Relaxed structures: Ag9In4 with Sb on 3 of 16 In sites

The cell and atoms relaxed within their starting symmetry. The learned potential PET-MAD chose the sites of any additives.

The crystal (Ag36In13Sb3), relaxed in r2SCAN:
52
Lattice="10.0146 -0.0329 0.0022 -0.0329 9.9934 0.0093 0.0023 0.0095 9.9702" pbc="T T T"
Ag 0.008 3.542 0.009
Ag 6.42 9.963 0.02
In 3.296 2.914 0.303
In 6.647 7.03 0.277
Ag 1.048 1.032 1.036
Ag 8.923 8.898 1.061
Ag 5.002 4.962 1.449
Ag 7.92 4.713 1.486
Ag 2.07 5.222 1.501
Ag 8.307 1.781 1.741
Ag 1.707 8.203 1.706
Ag 5.329 1.719 1.937
Ag 4.663 8.267 1.945
In 0.379 3.324 2.914
Sb 9.687 6.57 2.959
Sb 2.953 0.329 3.237
Ag 3.348 3.331 3.336
Ag 6.626 6.636 3.34
Sb 6.998 9.677 3.259
Ag 10.005 0.007 3.561
In 6.317 3.755 3.758
In 3.686 6.214 3.75
Ag 8.49 2.085 4.733
Ag 1.538 7.976 4.75
Ag 5.092 1.437 5.006
Ag 4.887 8.545 5.012
Ag 1.414 4.949 5.106
Ag 8.541 5.017 5.201
Ag 1.554 2.039 5.272
Ag 8.376 7.969 5.296
In 3.76 3.711 6.235
In 6.199 6.268 6.263
Ag 10.013 -0.023 6.447
In 7.136 0.368 6.74
Ag 6.677 3.294 6.677
Ag 3.29 6.671 6.662
In 2.857 9.634 6.746
In 9.661 3.211 7.116
In 0.324 6.755 7.087
Ag 4.732 1.554 7.941
Ag 5.239 8.45 7.937
Ag 1.77 1.755 8.223
Ag 8.219 8.217 8.235
Ag 2.006 4.712 8.357
Ag 7.973 5.253 8.374
Ag 4.982 4.957 8.539
Ag 8.99 0.994 8.973
Ag 0.99 8.961 8.958
In 6.762 2.881 9.572
In 3.244 7.068 9.569
Ag -0.005 6.436 9.948
Ag 3.527 9.987 9.968
